Crystal record: Ti2IrRh (Cmcm)

The starting structure is a guess, made by putting other elements into another crystal's structure, and relaxing or resizing it with learned potentials.

Method
We optimised the atoms and lattice with plane-wave r2SCAN in our DFT code, keeping the symmetry. We then ran the hybrid HSE06 (our DFT code) on the result. For comparison we relaxed it with PBEsol (our DFT code) and the machine-learned potential PET-MAD-S 1.6.

Computing times, on virtual CPUs of a shared Intel Xeon server
Method | k-points | One run
r2SCAN (our DFT code) | 13×9×13 | 2.7 min on 4 CPUs
r2SCAN (VASP) | 13×9×13 | not given
PBEsol (our DFT code) | 13×9×13 | 2.9 min on 4 CPUs
r2SCAN+D3(BJ)-ATM (our DFT code) | 13×9×13 | 2.8 min on 2 CPUs
HSE06 (our DFT code) | 12×9×12 | 2.7 min on 16 CPUs
PET-MAD-S 1.6 | n/a | 4.2 s on 1 CPU
One run is the wall time to compute the 8-atom cell from scratch, at fixed geometry with those k-points, plus any analysis of its bands, orbitals and charges, which differs between methods.

HSE06 tends to make a metal's bands too wide and its moments too large, so a GGA is often nearer to measurement. The density of states is a broadened average over interpolated bands, and can be 20% or more from the value at the Fermi level itself.

Structure
The crystal is orthorhombic (Cmcm). Its primitive cell in fractional coordinates:
a, b, c = 3.036, 4.244, 9.589 Å; α, β, γ = 90°, 80.89°, 90°
Ti 0.0595 0.75 0.881
Ti 0.9405 0.25 0.119
Ti 0.8023 0.75 0.3953
Ti 0.1977 0.25 0.6047
Rh 0.4436 0.75 0.1128
Rh 0.5564 0.25 0.8872
Ir 0.6681 0.75 0.6639
Ir 0.3319 0.25 0.3361

Stability
At 0 K, PET-MAD-S 1.6 finds no imaginary vibration in a supercell of 64 atoms.

Properties
Method | Formation energy (eV/atom) | Volume per atom (Å³) | Bulk modulus (GPa) | Density of states at E_F (states/eV per atom)
r2SCAN | −0.902 | 15.25 | n/a | 0.43
HSE06 | n/a | n/a | n/a | 0.20
PBEsol | −0.802 | 14.93 | n/a | 0.55
PET-MAD-S 1.6 | −0.908 | 15.35 | 167 | n/a

It has no band gap in r2SCAN. It has none in HSE06 either.